Relaxed surfaces of Hf2Al (I4/mcm)

Miller indices refer to the conventional cell with roughly a = 6.8 Å, c = 5.2 Å. A slab's termination, or an adsorbate's site, needn't be the most stable one. Unless it was free, the lattice is the bulk crystal's, which may come from another functional.

A (001) slab with Hf4 beyond the crystal's formula (8 Al and 20 Hf atoms), relaxed in r2SCAN:
28
Lattice="6.8148 0 0 0 6.8148 0 0 0 25.4638" pbc="T T F"
Hf 4.443 1.035 7.757
Hf 1.035 2.372 7.757
Hf 5.78 4.443 7.757
Hf 2.372 5.78 7.757
Al 0 0 8.762
Al 3.407 3.407 8.762
Hf 2.359 1.048 10.074
Hf 5.767 2.359 10.074
Hf 1.048 4.455 10.074
Hf 4.455 5.767 10.074
Al 0 0 11.432
Al 3.407 3.407 11.432
Hf 4.441 1.033 12.732
Hf 1.033 2.374 12.732
Hf 5.782 4.441 12.732
Hf 2.374 5.782 12.732
Al 0 0 14.032
Al 3.407 3.407 14.032
Hf 2.359 1.048 15.39
Hf 5.767 2.359 15.39
Hf 1.048 4.455 15.39
Hf 4.455 5.767 15.39
Al 0 0 16.701
Al 3.407 3.407 16.701
Hf 4.443 1.035 17.707
Hf 1.035 2.372 17.707
Hf 5.78 4.443 17.707
Hf 2.372 5.78 17.707

A (001) slab with Hf4 beyond the crystal's formula (18 Al and 40 Hf atoms), relaxed in r2SCAN:
58
Lattice="6.8148 0 0 0 13.6295 0 0 0 28.0797" pbc="T T F"
Al 0 0 7.467
Hf 2.31 1.054 8.972
Hf 5.762 2.265 8.997
Hf 1.063 4.385 9.035
Hf 5.752 9.244 9.035
Hf 1.052 11.364 8.997
Hf 4.504 12.576 8.972
Hf 4.41 5.779 9.057
Hf 2.404 7.85 9.057
Al 0 6.815 10
Al 3.405 3.373 10.07
Al 3.409 10.257 10.07
Al 0 0 10.176
Hf 5.765 4.456 11.342
Hf 1.05 9.174 11.342
Hf 4.442 1.028 11.4
Hf 1.027 2.371 11.404
Hf 2.351 5.762 11.371
Hf 4.463 7.867 11.371
Hf 5.788 11.258 11.404
Hf 2.373 12.602 11.4
Al 3.411 3.419 12.733
Al 0 6.815 12.72
Al 3.404 10.211 12.733
Al 0 0 12.762
Hf 2.38 1.045 14.04
Hf 5.772 2.39 14.04
Hf 1.024 4.457 14.04
Hf 4.45 5.785 14.04
Hf 2.365 7.844 14.04
Hf 5.791 9.173 14.04
Hf 1.043 11.239 14.04
Hf 4.435 12.584 14.04
Al 0 0 15.317
Al 3.411 3.419 15.347
Al 3.404 10.211 15.347
Al 0 6.815 15.36
Hf 4.442 1.028 16.679
Hf 1.027 2.371 16.676
Hf 5.765 4.456 16.738
Hf 2.351 5.762 16.709
Hf 4.463 7.867 16.709
Hf 1.05 9.174 16.738
Hf 5.788 11.258 16.676
Hf 2.373 12.602 16.679
Al 0 0 17.904
Al 3.405 3.373 18.009
Al 3.409 10.257 18.009
Al 0 6.815 18.08
Hf 1.063 4.385 19.044
Hf 4.41 5.779 19.023
Hf 2.404 7.85 19.023
Hf 5.752 9.244 19.044
Hf 2.31 1.054 19.108
Hf 5.762 2.265 19.083
Hf 1.052 11.364 19.083
Hf 4.504 12.576 19.108
Al 0 0 20.613

A (001) slab with Al beyond the crystal's formula (10 Al and 18 Hf atoms), relaxed in r2SCAN:
28
Lattice="6.8148 0 0 0 6.8148 0 0 0 25.4638" pbc="T T F"
Hf 4.461 1.007 7.752
Hf 5.865 4.357 7.796
Hf 2.401 5.761 7.752
Al 1.068 2.339 7.899
Al 3.409 3.365 8.752
Al 0.042 6.814 8.752
Hf 4.475 5.747 10.046
Hf 2.401 1.007 10.149
Hf 5.766 2.346 10.098
Hf 1.061 4.456 10.098
Al 0.004 0.005 11.42
Al 3.402 3.403 11.42
Hf 4.441 1.034 12.732
Hf 1.038 2.37 12.717
Hf 5.777 4.445 12.746
Hf 2.374 5.781 12.732
Al 3.413 3.412 14.044
Al 6.81 6.809 14.044
Hf 4.414 5.808 15.315
Hf 2.34 1.067 15.418
Hf 5.754 2.359 15.366
Hf 1.049 4.468 15.366
Al 6.773 0.001 16.711
Al 3.406 3.449 16.711
Al 5.747 4.476 17.564
Hf 4.414 1.054 17.712
Hf 0.95 2.458 17.668
Hf 2.353 5.808 17.712

A (001) slab with Hf12 beyond the crystal's formula (14 Al and 40 Hf atoms), relaxed in r2SCAN:
54
Lattice="6.8148 0 0 0 13.6295 0 0 0 25.4638" pbc="T T F"
Hf 4.412 1.01 7.748
Hf 2.402 12.619 7.748
Hf 0.987 2.505 7.808
Hf 5.827 11.124 7.808
Hf 5.961 4.794 8.149
Hf 2.113 5.911 8.132
Hf 4.702 7.718 8.132
Hf 0.854 8.835 8.149
Al 0 0 8.708
Al 3.445 3.447 8.714
Al 3.37 10.183 8.714
Hf 2.342 1.026 10.065
Hf 5.738 2.282 10.089
Hf 1.077 11.347 10.089
Hf 4.473 12.603 10.065
Hf 1.102 4.243 10.293
Hf 4.312 5.683 10.287
Hf 2.503 7.946 10.287
Hf 5.713 9.387 10.293
Al 0 6.815 10.923
Al 0 0 11.496
Al 3.421 3.254 11.466
Al 3.394 10.375 11.466
Hf 5.806 4.474 12.602
Hf 2.314 5.812 12.628
Hf 4.5 7.817 12.628
Hf 1.008 9.155 12.602
Hf 4.5 1.002 12.835
Hf 2.314 12.627 12.835
Hf 1.008 2.34 12.862
Hf 5.806 11.289 12.862
Al 3.394 3.561 13.997
Al 0 6.815 13.968
Al 3.421 10.069 13.997
Al 0 0 14.54
Hf 2.503 1.131 15.177
Hf 5.713 2.572 15.17
Hf 1.102 11.058 15.17
Hf 4.312 12.498 15.177
Hf 1.077 4.533 15.374
Hf 4.473 5.788 15.399
Hf 2.342 7.841 15.399
Hf 5.738 9.097 15.374
Al 3.37 3.368 16.75
Al 0 6.815 16.756
Al 3.445 10.262 16.75
Hf 4.702 0.903 17.331
Hf 0.854 2.021 17.314
Hf 5.961 11.609 17.314
Hf 2.113 12.726 17.331
Hf 5.827 4.31 17.656
Hf 2.402 5.804 17.716
Hf 4.412 7.825 17.716
Hf 0.987 9.32 17.656

A (001) slab with Hf10 beyond the crystal's formula (16 Al and 42 Hf atoms), relaxed in r2SCAN:
58
Lattice="6.8148 0 0 0 13.6295 0 0 0 28.0797" pbc="T T F"
Hf 0 0 7.393
Hf 2.335 1.083 8.978
Hf 5.711 2.297 9.014
Hf 1.049 4.391 9.015
Hf 5.766 9.239 9.015
Hf 1.103 11.332 9.014
Hf 4.48 12.547 8.978
Hf 4.417 5.773 9.053
Hf 2.398 7.857 9.053
Al 0 6.815 10.015
Al 0 0 10.112
Al 3.386 3.4 10.089
Al 3.429 10.229 10.089
Hf 5.773 4.455 11.346
Hf 1.042 9.175 11.346
Hf 4.443 1.029 11.399
Hf 1.027 2.368 11.407
Hf 2.349 5.768 11.372
Hf 4.466 7.861 11.372
Hf 5.788 11.261 11.407
Hf 2.372 12.6 11.399
Al 0 0 12.745
Al 3.415 3.414 12.736
Al 0 6.815 12.723
Al 3.399 10.215 12.736
Hf 2.379 1.041 14.04
Hf 5.779 2.385 14.04
Hf 1.035 4.458 14.04
Hf 4.45 5.784 14.04
Hf 2.364 7.845 14.04
Hf 5.779 9.172 14.04
Hf 1.036 11.244 14.04
Hf 4.436 12.588 14.04
Al 0 0 15.335
Al 3.415 3.414 15.343
Al 3.399 10.215 15.343
Al 0 6.815 15.357
Hf 4.443 1.029 16.681
Hf 1.027 2.368 16.673
Hf 5.773 4.455 16.734
Hf 2.349 5.768 16.707
Hf 4.466 7.861 16.707
Hf 1.042 9.175 16.734
Hf 5.788 11.261 16.673
Hf 2.372 12.6 16.681
Al 0 0 17.968
Al 3.386 3.4 17.991
Al 3.429 10.229 17.991
Al 0 6.815 18.065
Hf 4.417 5.773 19.027
Hf 2.398 7.857 19.027
Hf 2.335 1.083 19.102
Hf 5.711 2.297 19.066
Hf 1.049 4.391 19.065
Hf 5.766 9.239 19.065
Hf 1.103 11.332 19.066
Hf 4.48 12.547 19.102
Hf 0 0 20.687

A (001) slab (10 Al and 20 Hf atoms), relaxed in r2SCAN:
30
Lattice="6.8148 0 0 0 6.8148 0 0 0 28.0797" pbc="T T F"
Al 0 0 7.474
Hf 2.316 1.048 8.962
Hf 5.767 2.316 8.962
Hf 1.048 4.499 8.962
Hf 4.499 5.767 8.962
Al 0 0 10.148
Al 3.407 3.407 10.052
Hf 4.441 1.033 11.38
Hf 1.033 2.374 11.38
Hf 5.782 4.441 11.38
Hf 2.374 5.782 11.38
Al 0 0 12.747
Al 3.407 3.407 12.722
Hf 2.373 1.036 14.04
Hf 5.778 2.373 14.04
Hf 1.036 4.442 14.04
Hf 4.442 5.778 14.04
Al 0 0 15.333
Al 3.407 3.407 15.358
Hf 4.441 1.033 16.7
Hf 1.033 2.374 16.7
Hf 5.782 4.441 16.7
Hf 2.374 5.782 16.7
Al 0 0 17.932
Al 3.407 3.407 18.027
Hf 2.316 1.048 19.118
Hf 5.767 2.316 19.118
Hf 1.048 4.499 19.118
Hf 4.499 5.767 19.118
Al 0 0 20.606

A (001) slab with Al4 beyond the crystal's formula (12 Al and 16 Hf atoms), relaxed in r2SCAN:
28
Lattice="6.8148 0 0 0 6.8148 0 0 0 25.4638" pbc="T T F"
Hf 4.404 0.937 7.763
Hf 5.818 4.345 7.763
Al 0.944 2.338 7.976
Al 2.463 5.745 7.976
Al 3.332 3.351 8.721
Al 0.075 6.758 8.721
Hf 5.717 2.325 10.046
Hf 4.505 5.732 10.046
Hf 2.399 1.02 10.187
Hf 1.009 4.427 10.187
Al 0.003 0.006 11.41
Al 3.405 3.413 11.41
Hf 1.035 2.373 12.712
Hf 2.373 5.78 12.712
Hf 4.442 1.034 12.751
Hf 5.78 4.442 12.751
Al 3.41 3.401 14.054
Al 6.812 6.809 14.054
Hf 5.806 2.387 15.277
Hf 4.416 5.795 15.277
Hf 2.31 1.083 15.418
Hf 1.098 4.49 15.418
Al 6.739 0.057 16.743
Al 3.483 3.464 16.743
Al 4.352 1.07 17.488
Al 5.87 4.477 17.488
Hf 0.997 2.47 17.701
Hf 2.41 5.878 17.701
